Relaxed surfaces of RbNaKBiTe3 (P213)

Miller indices refer to the conventional cell with roughly a = 10.2 Å. A slab's termination, or an adsorbate's site, needn't be the most stable one. Unless it was free, the lattice is the bulk crystal's, which may come from another functional.

A (100) slab (8 Bi, 8 K, 8 Na, 8 Rb and 24 Te atoms), relaxed in r2SCAN+rVV10:
56
Lattice="10.1778 0 0 0 10.1778 0 0 0 35.9308" pbc="T T F"
Te 6.022 5.108 7.897
K 7.285 1.918 8.396
Na 3.321 3.663 8.778
Te 0.464 2.354 9.133
Rb 9.403 5.83 9.356
Bi 0.511 9.784 9.993
Te 7.897 9.141 10.12
Te 2.72 6.194 10.591
Bi 5.536 5.449 10.676
Rb 4.37 9.346 11.083
Te 5.287 2.616 11.323
Na 8.35 1.774 12.229
K 1.932 3.183 12.268
Te 1.118 10.03 12.79
Te 9.089 4.876 12.946
K 8.28 8.25 13.476
Na 1.852 6.928 13.624
Te 4.918 7.82 14.363
Rb 5.821 4.319 14.582
Bi 4.66 0.43 15.038
Te 7.47 1.076 15.248
Te 2.366 3.996 15.63
Bi 9.735 4.652 15.753
Rb 0.746 0.75 16.259
Te 9.989 7.443 16.43
Na 6.921 8.348 17.213
K 3.174 7.006 17.333
Te 4.017 0.184 17.842
Te 6.161 5.273 18.089
K 7.004 1.917 18.597
Na 3.257 3.259 18.718
Te 0.188 2.354 19.501
Rb 9.431 5.839 19.672
Bi 0.442 9.741 20.178
Te 7.812 9.085 20.301
Te 2.708 6.165 20.683
Bi 5.518 5.518 20.892
Rb 4.356 9.408 21.349
Te 5.26 2.731 21.568
Na 8.326 1.839 22.307
K 1.898 3.161 22.455
Te 1.089 9.965 22.985
Te 9.059 4.941 23.14
Na 1.828 6.863 23.702
K 8.245 8.272 23.663
Te 4.89 7.705 24.608
Rb 5.808 4.258 24.848
Bi 4.642 0.36 25.255
Te 7.457 1.105 25.339
Te 2.281 4.052 25.811
Bi 9.666 4.695 25.938
Rb 0.774 0.741 26.575
Te 9.714 7.443 26.797
Na 6.857 8.752 27.152
K 2.892 7.007 27.535
Te 4.156 0.019 28.034

A (110) slab (8 Bi, 8 K, 8 Na, 8 Rb and 24 Te atoms), relaxed in r2SCAN+rVV10:
56
Lattice="10.1778 0 0 0 14.3936 0 0 0 30.345" pbc="T T F"
Te 9.238 12.194 8.088
Rb 5.829 11.046 8.651
Te 7.665 3.018 9.095
Bi 0.272 3.524 9.217
Te 2.534 9.866 9.343
Rb 4.254 2.474 9.692
K 7.245 6.365 9.816
Bi 9.91 10.089 9.859
Na 1.653 13.04 9.986
Te 0.358 6.025 10.609
K 8.253 14.323 10.638
Te 4.792 13.516 10.989
Na 3.201 7.391 11.101
Te 1.111 1.667 11.276
Te 6.188 9.051 11.802
Na 8.257 3.5 12.326
Te 5.239 4.845 12.299
Te 10.004 11.657 12.353
K 3.198 10.837 12.625
K 1.898 4.433 13.325
Rb 9.436 8.223 13.333
Bi 4.609 0.634 13.43
Na 6.965 11.852 13.374
Bi 5.509 7.215 13.941
Te 7.428 0.875 14.001
Te 2.71 7.83 14.313
Rb 0.701 14.37 14.507
Te 9.072 5.079 15.053
Te 3.983 12.913 15.292
Rb 5.79 3.622 15.838
Te 7.799 10.161 16.032
Te 2.339 2.724 16.344
Bi 0.42 10.777 16.403
Bi 9.698 2.964 16.915
Na 1.876 6.14 16.971
Rb 4.347 9.769 17.012
K 6.987 13.559 17.02
K 8.287 7.155 17.72
Na 3.168 0.098 18.019
Te 4.915 6.335 17.992
Te 0.15 13.147 18.046
Te 1.099 8.941 18.543
Te 6.2 1.931 19.069
Na 8.29 10.601 19.244
Te 9.881 4.476 19.356
K 3.164 3.669 19.707
Te 5.447 11.966 19.736
Na 6.742 4.952 20.359
Bi 4.821 7.903 20.486
K 2.156 11.627 20.529
Rb 9.343 1.124 20.653
Te 7.623 8.126 21.002
Bi 5.361 0.075 21.128
Te 2.577 0.58 21.25
Rb 0.74 6.946 21.694
Te 4.149 5.798 22.257

A (111) slab (8 Bi, 8 K, 8 Na, 8 Rb and 24 Te atoms), relaxed in r2SCAN+rVV10 with the first 24 atoms held:
56
Lattice="14.3936 0 0 7.1968 12.4652 0 0 0 26.6115" pbc="T T F"
Te 8.355 1.704 10.93
Te 4.495 4.378 10.93
Te 8.741 6.384 10.93
Na 15.422 3.561 11.106
Na 9.767 9.794 11.106
Na 17.992 11.575 11.106
Te 2.67 0.507 11.934
Te 12.62 2.059 11.934
Te 6.301 9.9 11.934
Rb 11.876 5.609 12.554
Rb 17.992 7.48 12.554
Rb 13.313 11.841 12.554
Na 7.197 4.155 12.785
Te 15.322 5.401 13.826
Te 11.41 8.96 13.826
Te 16.448 10.569 13.826
K 9.919 1.572 14.106
K 3.598 3.089 14.106
K 8.073 7.804 14.106
Rb 0 0 14.318
Te 6.582 1.693 15.289
Te 9.637 4.854 15.289
Te 5.372 5.919 15.289
K 14.394 8.31 15.537
Te 11.302 0.608 7.994
Te 2.073 2.373 7.994
Te 8.216 9.483 7.994
K 16.909 5.785 8.253
K 10.949 7.394 8.253
K 15.323 11.751 8.253
Rb 7.197 4.155 8.609
K 0 0 9.448
Te 13.734 5.795 9.484
Te 16.902 8.997 9.484
Te 12.545 10.139 9.484
Bi 4.137 1.72 9.764
Bi 10.835 2.723 9.764
Bi 6.617 8.022 9.764
Bi 14.394 8.31 10.735
Bi 13.818 3.825 15.681
Bi 18.565 10.054 15.681
Bi 10.798 11.051 15.681
Bi 7.197 4.155 16.583
Na 16.67 5.747 16.746
Na 11.035 7.621 16.746
Na 15.476 11.563 16.746
Te 11.529 0.227 16.956
Te 1.629 2.367 16.956
Te 8.432 9.87 16.956
Te 13.46 5.777 17.774
Te 17.055 8.768 17.774
Te 12.666 10.386 17.774
Na 0 0 17.97
Rb 4.656 1.294 18.323
Rb 10.945 3.385 18.323
Rb 5.989 7.786 18.323

A (210) slab (12 Bi, 12 K, 12 Na, 12 Rb and 36 Te atoms), relaxed in r2SCAN+rVV10 with the first 32 atoms held:
84
Lattice="10.1778 0 0 0 22.7582 0 0 0 29.2301" pbc="T T F"
Na 3.272 12.192 12.177
Bi 9.759 15.37 12.152
Bi 4.671 5.113 12.526
Na 8.36 8.291 12.502
Te 5.288 9.358 12.962
Te 7.471 5.207 13.206
Na 1.817 18.369 13.152
Rb 0.764 4.21 13.364
Te 4.02 2.51 13.582
Te 7.796 22.458 13.57
Te 6.157 13.599 13.728
K 1.925 8.796 13.754
Bi 0.418 0.187 14.054
Te 4.89 18.097 14.282
K 8.253 19.068 14.308
Rb 4.325 21.733 14.273
K 3.164 15.07 14.922
Te 9.979 16.04 14.948
Rb 9.414 12.404 14.957
Bi 5.507 11.192 15.176
K 7.014 2.583 15.476
Te 1.069 20.539 15.503
Te 9.109 8.869 15.648
Te 2.707 11.679 15.66
Rb 5.853 7.169 15.866
Te 2.382 6.172 16.024
Na 6.906 15.768 16.078
Te 0.199 2.021 16.268
Na 3.272 3.089 16.728
Bi 9.759 6.266 16.704
Bi 4.671 18.768 17.078
Na 8.36 21.945 17.053
Bi 5.539 14.391 7.476
Te 4.575 17.17 8.035
Na 7.538 17.912 8.295
Te 8.127 14.735 8.575
Te 6.282 21.018 8.593
Rb 1.071 13.192 8.677
Te 4.418 12.319 9.063
Te 7.935 8.668 9.167
K 1.459 17.796 9.161
Na 2.03 4.326 9.425
Bi 0.475 9.253 9.52
Rb 4.504 8.215 9.605
Te 5.07 4.319 9.764
K 8.466 5.255 9.759
K 3.471 1.064 10.324
Rb 9.368 21.642 10.346
Te 0.105 2.282 10.417
Bi 5.106 19.279 10.408
K 7.256 11.765 10.812
Te 1.326 6.901 10.943
Te 2.61 20.523 11.006
Rb 5.827 15.83 11.236
Te 8.883 18.014 11.158
Te 2.314 15.356 11.406
Na 7.431 2.333 11.703
Te 0.362 11.173 11.666
Na 2.342 9.046 17.527
Te 5.451 0.206 17.564
Te 7.402 18.781 17.824
Rb 0.738 18.307 17.994
Te 3.794 16.123 18.072
Te 7.699 13.614 18.224
Te 6.415 4.478 18.287
K 2.167 22.372 18.418
Te 5.194 9.097 18.814
Bi 0.017 14.858 18.822
K 8.56 10.316 18.906
Rb 4.279 12.495 18.885
K 3.377 6.124 19.471
Te 10.159 7.06 19.466
Rb 9.593 3.165 19.625
Bi 5.563 2.126 19.71
Na 7.119 7.053 19.805
Te 2.846 2.711 20.063
K 6.548 16.341 20.069
Te 9.507 21.818 20.167
Te 1.193 13.12 20.637
Rb 6.16 20.945 20.553
Te 3.038 19.402 20.655
Na 2.449 16.226 20.935
Te 9.664 16.967 21.195
Bi 0.45 19.746 21.754
